Relaxed structures from a DFT study of the gas-phase reaction Hf(CH3O)(MeCp)2(CH3) + Si(OH)(NH2)3 → Hf(OSi(NH2)3)(MeCp)2(CH3) + CH3OH; second reactant: a molecular model of a silanol on nitride, surface modeled: silicon nitride

They can include metastable forms and fragments. Learned potentials proposed many of the starting structures.

A free molecule (13 C, 23 H, 1 Hf, 3 N, 1 O and 1 Si atoms, singlet), relaxed in ωB97X-D3(BJ):
42
pbc="F F F"
Hf -0.174 -1.026 0.012
C 1.091 -2.154 -1.492
H 0.868 -1.814 -2.519
H 0.956 -3.25 -1.48
H 2.163 -1.962 -1.31
C -2.377 1.535 -1.103
H -2.175 2.06 -0.158
H -1.646 1.884 -1.845
H -3.385 1.82 -1.445
C -2.291 0.047 -0.923
C -1.844 -0.89 -1.883
H -1.462 -0.643 -2.874
C -1.961 -2.198 -1.333
H -1.693 -3.128 -1.834
C -2.464 -2.072 -0.023
H -2.674 -2.887 0.668
C -2.639 -0.683 0.244
H -3.026 -0.248 1.167
C 0.693 0.997 2.754
H 0.899 1.075 3.834
H 1.481 1.538 2.211
H -0.267 1.499 2.556
C 0.66 -0.444 2.327
C 1.708 -1.148 1.684
H 2.664 -0.714 1.391
C 1.291 -2.487 1.467
H 1.877 -3.27 0.989
C -0.026 -2.616 1.959
H -0.628 -3.523 1.946
C -0.42 -1.351 2.481
H -1.379 -1.12 2.946
N 2.845 2.007 -0.169
H 3.32 1.123 -0.273
H 3.49 2.772 -0.307
Si 1.246 2.142 -0.811
N 0.999 2.311 -2.511
H 1.013 1.473 -3.074
H 1.422 3.083 -3.003
N 0.67 3.613 -0.153
H 0.846 3.852 0.81
H -0.176 4.033 -0.504
O 0.504 0.761 -0.418

The products' complex (14 C, 27 H, 1 Hf, 3 N, 2 O and 1 Si atoms, singlet), relaxed in ωB97X-D3(BJ):
48
pbc="F F F"
Hf 0.175 -0.996 -0.345
C 1.498 -1.929 -1.936
H 1.119 -1.713 -2.949
H 1.599 -3.027 -1.858
H 2.521 -1.516 -1.875
C 0.766 -4.152 1.183
H 1.416 -4.736 1.854
H -0.274 -4.432 1.405
H 0.99 -4.461 0.15
C 0.989 -2.677 1.376
C 0.141 -1.763 2.052
H -0.82 -2.002 2.506
C 0.743 -0.479 2.03
H 0.293 0.428 2.434
C 1.985 -0.599 1.355
H 2.689 0.204 1.133
C 2.131 -1.946 0.95
H 2.974 -2.361 0.399
C -2.402 1.186 -1.45
H -3.441 1.308 -1.799
H -1.728 1.599 -2.213
H -2.276 1.762 -0.522
C -2.107 -0.265 -1.205
C -1.595 -1.19 -2.144
H -1.307 -0.955 -3.169
C -1.501 -2.468 -1.523
H -1.14 -3.382 -1.992
C -1.943 -2.33 -0.191
H -1.999 -3.126 0.549
C -2.282 -0.962 0.021
H -2.636 -0.512 0.949
C -2.135 3.189 2.369
H -3.072 2.834 2.824
H -2.393 3.955 1.612
H -1.535 3.677 3.161
O -1.472 2.077 1.803
N 0.617 3.605 -1.653
H 0.764 3.626 -2.651
H -0.305 3.943 -1.42
Si 1.291 2.303 -0.756
N 1.154 2.885 0.887
H 1.387 3.862 1.007
H 1.647 2.347 1.589
N 2.894 2.013 -1.289
H 3.547 2.751 -1.497
H 3.11 1.154 -1.769
O 0.54 0.881 -0.83
H -0.617 2.39 1.438

The reactants' complex (14 C, 27 H, 1 Hf, 3 N, 2 O and 1 Si atoms, singlet), relaxed in ωB97X-D3(BJ):
48
pbc="F F F"
Hf 1.012 0.951 0.359
C 1.372 -1.047 1.372
H 2.163 -1.023 2.142
H 1.671 -1.817 0.639
H 0.448 -1.39 1.868
C 2.196 -0.993 -2.31
H 1.372 -1.552 -1.838
H 3.065 -1.666 -2.376
H 1.884 -0.74 -3.333
C 2.546 0.249 -1.534
C 2.121 1.576 -1.807
H 1.487 1.88 -2.641
C 2.643 2.436 -0.809
H 2.501 3.515 -0.755
C 3.4 1.643 0.091
H 3.947 2 0.963
C 3.341 0.301 -0.36
H 3.821 -0.552 0.115
C -2.196 2.454 0.55
H -2.019 2.851 -0.461
H -2.875 3.148 1.072
H -2.704 1.485 0.457
C -0.91 2.314 1.313
C -0.604 1.312 2.262
H -1.255 0.479 2.524
C 0.697 1.567 2.785
H 1.21 0.968 3.537
C 1.205 2.716 2.147
H 2.175 3.177 2.326
C 0.227 3.16 1.21
H 0.305 4.037 0.566
C -0.989 0.122 -2.091
H -2.001 0.557 -2.173
H -1.06 -0.964 -2.275
H -0.36 0.565 -2.884
O -0.456 0.36 -0.82
N -0.935 -3.137 -0.49
H -0.831 -4.053 -0.901
H -0.128 -2.898 0.068
Si -2.488 -2.66 0.096
N -3.258 -3.456 1.403
H -3.547 -4.417 1.333
H -3.054 -3.184 2.351
N -3.513 -2.949 -1.247
H -4.511 -2.861 -1.145
H -3.207 -2.73 -2.182
O -2.288 -1.135 0.676
H -1.62 -0.6 0.206
